Relaxed surfaces of Ba3Zr2O6 (I4/mmm)

Miller indices refer to the conventional cell with roughly a = 4.3 Å, c = 22.0 Å. A slab's termination, or an adsorbate's site, needn't be the most stable one. Unless it was free, the lattice is the bulk crystal's, which may come from another functional.

A (001) slab with N added as an adsorbate (6 Ba, 1 N, 12 O and 4 Zr atoms), relaxed in RPBE with the first 12 atoms held:
23
Lattice="4.2569 4.2569 0 -4.2569 4.2569 0 0 0 24.4336" pbc="T T F"
O 0 0 6.679
O 0 4.257 6.679
Ba -2.128 2.128 6.758
Ba 2.128 2.128 6.758
Zr 0 0 8.687
Zr 0 4.257 8.687
O 0 2.128 8.787
O -2.128 4.257 8.787
O 2.128 4.257 8.787
O 0 6.385 8.787
Ba -2.128 2.128 10.967
Ba 2.128 2.128 10.967
O -2.129 4.262 12.529
O 0.018 2.127 12.593
O -0.018 6.384 12.593
O 2.128 4.238 12.674
Zr -4.22 4.251 13.14
Zr -0.036 4.251 13.14
O -4.093 4.158 15.023
O -0.163 4.158 15.023
Ba 2.129 2.653 15.626
Ba -2.128 3.425 16.946
N -2.127 5.642 17.551

A (001) slab with N added as an adsorbate (6 Ba, 1 N, 12 O and 4 Zr atoms), relaxed in RPBE with the first 12 atoms held:
23
Lattice="4.2569 4.2569 0 -4.2569 4.2569 0 0 0 24.4336" pbc="T T F"
O 0 0 6.679
O 0 4.257 6.679
Ba -2.128 2.128 6.758
Ba 2.128 2.128 6.758
Zr 0 0 8.687
Zr 0 4.257 8.687
O 0 2.128 8.787
O -2.128 4.257 8.787
O 2.128 4.257 8.787
O 0 6.385 8.787
Ba -2.128 2.128 10.967
Ba 2.128 2.128 10.967
O 0 6.391 12.778
O -2.117 4.29 12.88
O 2.117 4.29 12.88
O 0 2.157 12.975
Zr 0 8.469 13.068
Zr 0 4.263 13.19
O 0 0.027 15.07
O 0 4.377 15.156
Ba -2.272 6.171 15.444
Ba 2.272 6.171 15.444
N 0 0.653 16.458

A (001) slab (6 Ba, 12 O and 4 Zr atoms), relaxed in RPBE with the first 12 atoms held:
22
Lattice="4.2569 4.2569 0 -4.2569 4.2569 0 0 0 24.4336" pbc="T T F"
O 0 0 6.679
O 0 4.257 6.679
Ba -2.128 2.128 6.758
Ba 2.128 2.128 6.758
Zr 0 0 8.687
Zr 0 4.257 8.687
O 0 2.128 8.787
O -2.128 4.257 8.787
O 2.128 4.257 8.787
O 0 6.385 8.787
Ba -2.128 2.128 10.967
Ba 2.128 2.128 10.967
O 0 2.166 13.112
O -2.129 4.292 13.137
O 2.129 4.292 13.137
O 0 6.422 13.112
Zr 0 4.231 13.232
Zr 0 8.488 13.232
O 0 0.175 15.239
O 0 4.429 15.24
Ba -2.129 6.217 15.197
Ba 2.129 6.217 15.197

A (001) slab with O added as an adsorbate (6 Ba, 13 O and 4 Zr atoms), relaxed in RPBE with the first 12 atoms held:
23
Lattice="4.2569 4.2569 0 -4.2569 4.2569 0 0 0 24.4336" pbc="T T F"
O 0 0 6.679
O 0 4.257 6.679
Ba -2.128 2.128 6.758
Ba 2.128 2.128 6.758
Zr 0 0 8.687
Zr 0 4.257 8.687
O 0 2.128 8.787
O -2.128 4.257 8.787
O 2.128 4.257 8.787
O 0 6.385 8.787
Ba -2.128 2.128 10.967
Ba 2.128 2.128 10.967
O 0.027 2.121 12.647
O -2.128 4.262 12.597
O -0.027 6.378 12.647
O 2.128 4.236 12.716
Zr -4.227 4.256 13.137
Zr -0.03 4.256 13.137
O -4.14 4.141 15.044
O -0.117 4.141 15.044
Ba 2.128 2.588 15.519
Ba -2.128 3.361 16.74
O -2.128 5.481 17.373

A (001) slab with CO added as an adsorbate (6 Ba, 1 C, 13 O and 4 Zr atoms), relaxed in RPBE with the first 12 atoms held:
24
Lattice="4.2569 4.2569 0 -4.2569 4.2569 0 0 0 24.4336" pbc="T T F"
O 0 0 6.679
O 0 4.257 6.679
Ba -2.128 2.128 6.758
Ba 2.128 2.128 6.758
Zr 0 0 8.687
Zr 0 4.257 8.687
O 0 2.128 8.787
O -2.128 4.257 8.787
O 2.128 4.257 8.787
O 0 6.385 8.787
Ba -2.128 2.128 10.967
Ba 2.128 2.128 10.967
O 2.128 4.256 12.884
O 0.006 2.13 13.092
O -0.006 6.387 13.092
Zr 0.028 4.258 13.234
Zr 4.228 4.258 13.234
O -2.128 4.262 13.259
Ba 2.128 2.185 15.248
O 0.313 4.258 15.201
O 3.944 4.258 15.201
Ba 2.128 6.337 15.281
C -2.128 4.047 17.574
O -2.128 5.045 18.193

A (001) slab with CO added as an adsorbate (6 Ba, 1 C, 13 O and 4 Zr atoms), relaxed in RPBE with the first 12 atoms held:
24
Lattice="4.2569 4.2569 0 -4.2569 4.2569 0 0 0 24.4336" pbc="T T F"
O 0 0 6.679
O 0 4.257 6.679
Ba -2.128 2.128 6.758
Ba 2.128 2.128 6.758
Zr 0 0 8.687
Zr 0 4.257 8.687
O 0 2.128 8.787
O -2.128 4.257 8.787
O 2.128 4.257 8.787
O 0 6.385 8.787
Ba -2.128 2.128 10.967
Ba 2.128 2.128 10.967
O -0.015 2.128 12.908
O -2.132 4.251 13.115
O 2.125 4.263 13.101
Zr 0.002 0.024 13.234
Zr 0.004 4.232 13.233
O 0.001 6.385 13.281
O -0.024 0.304 15.21
Ba -2.048 2.129 15.21
O -0.005 3.949 15.21
Ba 2.087 2.129 15.272
C -0.716 6.334 17.989
O -0.371 6.277 19.098

A (001) slab with H added as an adsorbate (6 Ba, 1 H, 12 O and 4 Zr atoms), relaxed in RPBE with the first 12 atoms held:
23
Lattice="4.2569 4.2569 0 -4.2569 4.2569 0 0 0 24.4336" pbc="T T F"
O 0 0 6.679
O 0 4.257 6.679
Ba -2.128 2.128 6.758
Ba 2.128 2.128 6.758
Zr 0 0 8.687
Zr 0 4.257 8.687
O 0 2.128 8.787
O -2.128 4.257 8.787
O 2.128 4.257 8.787
O 0 6.385 8.787
Ba -2.128 2.128 10.967
Ba 2.128 2.128 10.967
O 2.128 4.257 12.694
O 0 2.128 12.976
O 0 6.385 12.976
O -2.128 4.257 13.246
Zr 0.065 4.257 13.213
Zr 4.192 4.257 13.213
O 0.371 4.257 15.134
O 3.886 4.257 15.134
Ba -2.128 2.228 15.385
Ba -2.128 6.286 15.385
H -2.128 4.257 16.957

A (001) slab with H added as an adsorbate (6 Ba, 1 H, 12 O and 4 Zr atoms), relaxed in RPBE with the first 12 atoms held:
23
Lattice="4.2569 4.2569 0 -4.2569 4.2569 0 0 0 24.4336" pbc="T T F"
O 0 0 6.679
O 0 4.257 6.679
Ba -2.128 2.128 6.758
Ba 2.128 2.128 6.758
Zr 0 0 8.687
Zr 0 4.257 8.687
O 0 2.128 8.787
O -2.128 4.257 8.787
O 2.128 4.257 8.787
O 0 6.385 8.787
Ba -2.128 2.128 10.967
Ba 2.128 2.128 10.967
O 2.111 4.251 12.798
O -0.006 6.368 12.798
O -0.03 2.122 13.108
O -2.135 4.227 13.108
Zr 4.235 4.235 13.186
Zr 0.042 4.299 13.196
O 4.038 4.038 15.102
O 0.114 4.371 15.162
Ba 2.164 2.164 15.362
Ba -1.957 2.3 15.448
H 1.176 1.176 17.338

A (001) slab with OH added as an adsorbate (6 Ba, 1 H, 13 O and 4 Zr atoms), relaxed in RPBE with the first 12 atoms held:
24
Lattice="4.2569 4.2569 0 -4.2569 4.2569 0 0 0 24.4336" pbc="T T F"
O 0 0 6.679
O 0 4.257 6.679
Ba -2.128 2.128 6.758
Ba 2.128 2.128 6.758
Zr 0 0 8.687
Zr 0 4.257 8.687
O 0 2.128 8.787
O -2.128 4.257 8.787
O 2.128 4.257 8.787
O 0 6.385 8.787
Ba -2.128 2.128 10.967
Ba 2.128 2.128 10.967
O 2.128 4.257 12.691
O -0.005 2.128 12.97
O -0.005 6.386 12.969
Zr 0.069 4.257 13.21
Zr 4.191 4.257 13.216
O -2.131 4.257 13.257
O 0.372 4.258 15.129
O 3.874 4.256 15.138
Ba -2.112 2.249 15.387
Ba -2.112 6.265 15.387
O -2.079 4.257 17.06
H -2.718 4.256 17.791

A (001) slab with OH added as an adsorbate (6 Ba, 1 H, 13 O and 4 Zr atoms), relaxed in RPBE with the first 12 atoms held:
24
Lattice="4.2569 4.2569 0 -4.2569 4.2569 0 0 0 24.4336" pbc="T T F"
O 0 0 6.679
O 0 4.257 6.679
Ba -2.128 2.128 6.758
Ba 2.128 2.128 6.758
Zr 0 0 8.687
Zr 0 4.257 8.687
O 0 2.128 8.787
O -2.128 4.257 8.787
O 2.128 4.257 8.787
O 0 6.385 8.787
Ba -2.128 2.128 10.967
Ba 2.128 2.128 10.967
O 2.111 4.258 12.876
O 0.001 6.368 12.876
O -0.059 2.113 12.976
O -2.144 4.198 12.976
Zr 0.031 4.288 13.167
Zr 4.254 4.254 13.182
O -0.058 4.199 15.134
O 4.169 4.169 15.129
Ba -1.934 2.323 15.255
Ba 2.195 2.195 15.561
O 1.646 1.646 17.719
H 1.528 1.528 18.67

A (102) slab (18 Ba, 36 O and 12 Zr atoms), relaxed in r2SCAN:
66
Lattice="4.2027 0 0 0 23.3624 0 0 0 28.0292" pbc="T T F"
O 2.101 13.707 7.9
Ba 0 4.34 8.085
Zr 0 13.967 8.146
O 2.101 3.042 8.452
Ba 2.101 10.879 9.098
O 0 15.625 9.107
Ba 0 18.228 9.528
O 0 12.838 9.747
O 0 6.095 9.923
O 0 1.374 9.979
Zr 2.101 1.764 9.966
O 2.101 19.675 10.269
Zr 0 8.021 10.408
O 2.101 8.303 10.404
Ba 2.101 14.751 10.735
Ba 0 21.947 10.947
O 2.101 3.096 11.372
O 2.101 0.227 11.675
Ba 2.101 5.62 11.667
O 2.101 12.053 11.724
O 2.101 17.078 11.796
Zr 0 12.125 11.853
Zr 2.101 19.122 12.188
O 0 19.138 12.251
O 0 7.671 12.402
O 0 14.085 12.509
Ba 0 2.247 12.7
Ba 2.101 9.422 13.07
O 0 4.883 13.538
Ba 0 16.609 13.515
O 0 11.284 13.687
O 0 22.897 13.655
Zr 2.101 22.989 13.65
O 2.101 18.468 14.342
Zr 0 6.763 14.379
O 2.101 6.855 14.374
O 2.101 1.507 14.491
Ba 2.101 13.142 14.514
Ba 0 20.33 14.959
Ba 2.101 4.142 15.33
O 2.101 15.667 15.52
O 2.101 22.081 15.627
Zr 0 10.629 15.841
O 2.101 10.614 15.778
O 0 12.674 16.233
Zr 2.101 17.626 16.176
O 0 17.698 16.305
Ba 0 0.769 16.363
O 0 6.162 16.354
O 0 3.294 16.657
Ba 2.101 7.805 17.082
Ba 0 15 17.294
O 0 21.449 17.625
Zr 2.101 21.73 17.621
O 0 10.077 17.76
O 2.101 5.015 18.05
O 2.101 0.294 18.107
Zr 0 4.625 18.063
O 2.101 16.914 18.283
Ba 2.101 11.523 18.501
O 2.101 14.126 18.922
Ba 0 18.872 18.931
O 0 3.348 19.577
Ba 2.101 2.049 19.945
Zr 2.101 15.784 19.884
O 0 16.045 20.13

A (318) slab (27 Ba, 54 O and 18 Zr atoms), relaxed in r2SCAN:
99
Lattice="12.765 0 0 -4.151 12.6251 0 0 0 28.2616" pbc="T T F"
O 11.247 1.152 8.119
Ba -1.239 10.434 8.166
Zr 11.575 3.138 8.353
O -2.48 8.507 9.067
O 0.261 4.17 9.169
Ba 8.484 1.406 9.375
Zr 7.94 12.414 9.364
O 10.147 3.807 9.575
Ba -1.189 6.411 9.743
O 7.92 10.365 9.771
Ba 2.533 5.097 9.97
O -0.016 11.259 10.169
O 6.099 1.024 10.303
Zr 8.813 8.58 10.374
O 3.848 7.36 10.462
Ba 5.129 9.912 10.538
O 0.678 0.454 10.586
O 10.595 0.005 10.72
O 8.841 6.469 10.757
Zr 1.801 11.785 10.853
Ba 3.197 1.098 11.039
O 0.833 7.085 11.311
O 4.195 3.667 11.428
Zr 9.167 4.49 11.404
Ba -0.634 2.638 11.491
O 2.443 9.866 11.543
Ba 5.824 6.146 11.748
O 9.226 2.376 11.909
Zr 2.632 7.871 11.932
O -2.813 9.117 11.854
O 7.154 8.591 11.982
O 10.828 4.953 12.351
Ba -0.372 9.649 12.357
Ba 8.6 11.304 12.516
Zr 9.686 0.388 12.633
O 1.487 3.429 12.611
O 1.087 12.236 12.706
Ba 6.507 2.167 12.836
O 3.05 5.94 12.835
O 7.904 4.724 12.975
O 5.802 10.993 13.133
Zr 3.379 3.954 13.204
O 11.433 0.961 13.531
Ba 9.238 7.213 13.542
O -1.808 11.949 13.514
Ba 0.406 5.754 13.584
O 3.777 1.94 13.846
Zr 6.29 9.021 13.813
O 1.739 8.277 13.958
Ba 3.079 10.805 14.131
O 8.57 0.708 14.303
O 6.533 7.046 14.415
Zr -0.131 12.59 14.448
Ba 1.072 1.773 14.72
Ba 9.903 3.232 14.678
O -1.123 8.025 14.73
O 7.967 9.662 14.747
Zr 6.931 5.032 15.057
O 0.356 10.617 15.128
O 2.406 4.262 15.287
O 7.26 3.046 15.427
Ba 3.802 6.818 15.426
Zr 0.623 8.598 15.628
O 5.072 9.375 15.556
O 8.823 5.557 15.651
Ba -2.441 10.307 15.746
O -0.519 4.033 15.91
Ba 6.531 11.961 15.905
O 3.156 0.394 16.279
Zr 7.678 1.115 16.33
O 1.083 6.61 16.352
O -3.793 12.494 16.408
Ba 4.486 2.839 16.514
O 3.716 11.745 16.719
O 6.115 5.318 16.834
Ba -1.821 6.347 16.771
Zr 1.143 4.496 16.857
O 9.476 1.9 16.951
Ba 7.113 7.887 17.223
Zr 4.358 9.826 17.408
O 1.468 2.517 17.505
O -0.285 8.98 17.542
O 9.631 8.531 17.676
Ba 1.029 11.698 17.724
O 6.461 1.626 17.8
Zr 1.497 0.406 17.887
O 4.211 7.962 17.958
O 6.175 10.351 18.093
Ba 7.776 3.889 18.291
Ba 11.499 2.574 18.519
O -1.761 11.246 18.49
O 0.163 5.179 18.687
Ba 1.826 7.58 18.886
Zr -1.782 9.197 18.898
O 10.049 4.816 19.092
O 0.025 0.479 19.194
Zr -1.265 5.847 19.909
O -0.937 7.834 20.143
Ba 7.397 11.176 20.095

A (307) slab (27 Ba, 54 O and 18 Zr atoms), relaxed in r2SCAN with the first 43 atoms held:
99
Lattice="4.2027 0 0 -2.1013 35.8533 0 0 0 29.4258" pbc="T T F"
O 2.101 16.897 12.345
O 2.101 11.834 12.371
Zr 0 11.887 12.395
Ba 0 1.953 12.534
O 0 7.183 12.583
O 2.101 23.498 13.01
Ba 2.101 28.728 13.059
O 0 13.784 13.248
O 0 18.846 13.222
Zr 2.101 18.794 13.198
Ba 2.101 9.077 13.435
O 0 4.371 13.622
O 2.101 35.162 13.649
Zr 0 35.214 13.673
Ba 0 25.28 13.812
O 0 30.51 13.86
O 0 10.972 14.288
Ba 0 16.202 14.336
O 2.101 1.258 14.526
Zr 0 6.268 14.476
O 2.101 6.32 14.499
Ba 2.101 32.405 14.713
O 0 22.636 14.927
O 0 27.699 14.9
Zr 2.101 22.689 14.95
Ba 2.101 12.755 15.09
O 2.101 17.984 15.138
Ba 2.101 3.676 15.614
O 0 34.3 15.565
O 2.101 24.585 15.804
Zr 0 29.595 15.753
O 2.101 29.648 15.777
Ba 0 19.879 15.99
O 2.101 10.11 16.204
Zr 0 10.163 16.228
O 2.101 15.173 16.177
Ba 0 0.229 16.367
O 0 5.458 16.416
O 2.101 21.774 16.843
Ba 2.101 27.004 16.891
Zr 2.101 17.07 17.031
O 0 12.06 17.081
O 0 17.122 17.054
O 2.101 2.535 8.253
Ba 0 3.865 8.344
O 2.101 13.579 8.631
Zr 0 13.854 8.807
O 2.101 25.936 9.519
Ba 2.101 10.716 9.615
Ba 0 27.282 9.597
O 0 1.017 9.837
Zr 2.101 1.344 9.839
O 0 15.463 9.838
O 0 5.837 10.028
O 0 12.637 10.395
Zr 0 7.722 10.618
Ba 0 18.056 10.555
O 2.101 8.025 10.65
Ba 2.101 34.134 10.893
O 2.101 2.842 11.083
O 0 24.375 11.106
Zr 2.101 24.762 11.117
O 2.101 19.619 11.33
O 0 29.247 11.264
Ba 2.101 14.538 11.393
O 2.101 0.02 11.683
Ba 2.101 5.287 11.807
Zr 0 31.113 11.901
O 2.101 31.388 11.968
Ba 0 21.659 12.189
O 2.101 26.264 12.338
O 0 2.692 17.087
Ba 2.101 7.298 17.237
O 2.101 33.422 17.458
Zr 0 33.697 17.525
Ba 0 23.669 17.619
O 0 28.937 17.743
Ba 0 14.419 18.032
O 0 9.338 18.096
O 0 35.563 18.162
Zr 0 4.194 18.309
O 2.101 4.582 18.32
O 0 26.115 18.343
Ba 2.101 30.676 18.533
O 0 20.931 18.776
Zr 2.101 21.235 18.807
Ba 2.101 10.9 18.871
O 2.101 16.32 19.031
O 2.101 23.119 19.398
O 2.101 13.494 19.587
Zr 0 27.613 19.587
O 2.101 27.94 19.589
Ba 2.101 1.675 19.829
Ba 0 18.241 19.81
O 0 3.021 19.907
Zr 2.101 15.102 20.619
O 0 15.377 20.795
Ba 2.101 25.092 21.082
O 0 26.421 21.172

A (316) slab (27 Ba, 54 O and 18 Zr atoms), relaxed in r2SCAN:
99
Lattice="12.765 0 0 5.5346 12.0827 0 0 0 26.8139" pbc="T T F"
Ba 10.861 8.008 7.491
Ba 8.476 11.758 8.054
O 14.993 5.14 8.155
Zr 3.767 6.472 8.229
Ba 15.243 10.252 8.427
O 12.686 9.319 8.488
O 9.891 3.365 8.621
O 7.088 2.758 8.73
O 5.591 6.213 8.824
O 6.176 11.148 8.77
Ba 8.012 5.151 8.991
Zr 8.759 1.888 9.089
Zr 1.972 3.518 9.354
O 10.598 6.434 9.445
O 16.072 7.853 9.563
O 13.533 11.973 9.579
Ba 6.232 8.705 9.671
O 10.39 11.426 9.73
O 13.49 1.948 9.762
Ba 13.384 7.025 9.856
Zr 12.158 10.488 10.04
Zr 12.709 0.053 10.306
O 3.558 2.979 10.288
Ba 5.765 1.743 10.667
Ba 11.339 3.592 10.779
O 16.918 10.493 10.819
O 14.017 4.563 10.882
O 8.314 7.922 11.015
O 11.312 8.777 10.996
O 8.785 2.406 11.053
Ba 4.284 5.422 11.308
Zr 10.123 7.102 11.26
O 6.975 11.56 11.51
Zr 16.005 8.783 11.657
O 9.305 5.233 11.989
Ba 9.277 10.378 11.968
O 6.44 4.284 12.068
O 12.075 11.322 12.108
Ba 9.297 0.027 12.189
O 11.919 1.087 12.21
O 14.871 7.082 12.208
O 5.013 7.926 12.158
Ba 2.027 1.973 12.376
Zr 8.199 3.596 12.692
Zr 13.88 5.319 12.963
O 4.346 0.985 13.33
Ba 7.265 6.912 13.267
O 7.269 1.794 13.427
O 12.726 3.665 13.387
O 9.925 7.854 13.418
Ba 12.765 8.771 13.407
O 15.605 9.687 13.396
O 2.885 4.474 13.484
Ba 5.5 10.629 13.547
Zr 6.115 0.14 13.851
Zr 11.796 1.863 14.122
Ba 5.203 3.486 14.438
O 8.076 4.372 14.604
Ba 10.698 5.432 14.625
O 10.659 10.459 14.606
O 0.79 1.174 14.746
O 13.455 6.22 14.706
O 7.752 9.615 14.655
O 10.69 0.226 14.825
Ba 3.488 7.164 14.846
Zr 9.524 8.759 15.157
O 5.79 5.982 15.303
Ba 2.946 0.037 15.506
Zr 15.407 10.44 15.553
O 11.211 3.053 15.761
O 14.218 8.765 15.818
O 4.451 9.62 15.799
O 5.978 0.896 15.932
Ba 8.656 1.867 16.035
O 8.612 7.048 15.995
Ba 14.23 3.716 16.147
O 3.672 2.48 16.526
Zr 7.286 5.405 16.508
Zr 13.371 7.053 16.774
Ba 12.146 10.517 16.958
O 6.506 3.511 17.052
O 15.14 6.116 17.084
Ba 6.533 8.837 17.143
O 11.997 5.569 17.235
O 9.458 9.688 17.251
O 14.932 11.108 17.368
Zr 5.258 1.941 17.46
Zr 11.237 3.571 17.725
Ba 11.983 0.308 17.823
O 6.589 6.394 18.044
O 7.174 11.328 17.989
O 12.908 2.701 18.084
O 10.104 2.094 18.192
O 12.844 8.222 18.325
Ba 10.286 7.29 18.387
Zr 8.998 11.069 18.585
O 5.002 0.319 18.659
Ba 4.289 5.784 18.76
Ba 14.668 9.533 19.323

A (211) slab (18 Ba, 36 O and 12 Zr atoms), relaxed in r2SCAN:
66
Lattice="9.3974 0 0 2.8192 10.9394 0 0 0 28.5508" pbc="T T F"
O 10.83 8.647 7.942
Ba 3.031 6.411 8.514
Ba 8.922 3.891 9.092
O 4.465 8.344 9.097
Zr 9.439 8.138 9.151
Ba 2.881 10.337 9.283
O 9.811 6.255 9.484
O 7.59 8.734 9.845
O 3.324 4.15 9.883
O 7.434 2.257 10.408
Zr 2.713 2.39 10.399
Zr 5.675 8.562 10.614
O 10.324 8.971 10.748
O 0.906 2.424 11.143
Ba 5.635 4.218 11.198
Ba 5.684 0.078 11.41
O 5.855 6.753 11.372
O 3.85 9.104 11.748
O 3.791 2.174 12.054
Ba 8.487 6.978 12.053
Zr 8.38 2.344 12.157
O 8.452 4.402 12.221
Zr 11.387 9.011 12.607
O 6.64 9.229 12.609
Ba 1.832 4.408 13
O 11.204 7.029 13.05
O 6.568 2.293 13.176
Ba 1.865 0.306 13.348
O 9.419 9.266 13.575
Ba 4.72 7.265 13.716
O 4.649 4.522 13.807
O 9.411 2.345 14.084
Zr 4.688 2.459 14.139
Zr 7.529 9.287 14.412
O 2.805 9.401 14.467
O 7.567 7.225 14.744
Ba 7.496 4.482 14.835
O 2.798 2.48 14.976
Ba 7.533 0.501 15.203
O 5.649 9.453 15.375
O 10.411 4.718 15.501
Ba 10.385 7.339 15.551
O 5.577 2.517 15.942
Zr 0.83 2.736 15.944
O 3.765 7.344 16.329
Zr 3.836 9.402 16.394
Ba 3.73 4.769 16.498
O 8.426 9.573 16.497
O 8.367 2.643 16.803
Ba 3.714 0.729 17.141
O 6.362 4.994 17.178
Ba 6.582 7.529 17.353
O 11.311 9.323 17.408
O 1.892 2.776 17.803
Zr 6.542 3.185 17.937
O 4.782 9.489 18.142
Zr 9.504 9.357 18.152
O 4.627 3.013 18.706
O 8.892 7.597 18.667
O 2.405 5.492 19.067
Ba 9.335 1.41 19.268
Zr 2.778 3.608 19.4
O 7.752 3.403 19.454
Ba 3.295 7.856 19.459
Ba 9.186 5.335 20.037
O 1.386 3.1 20.608
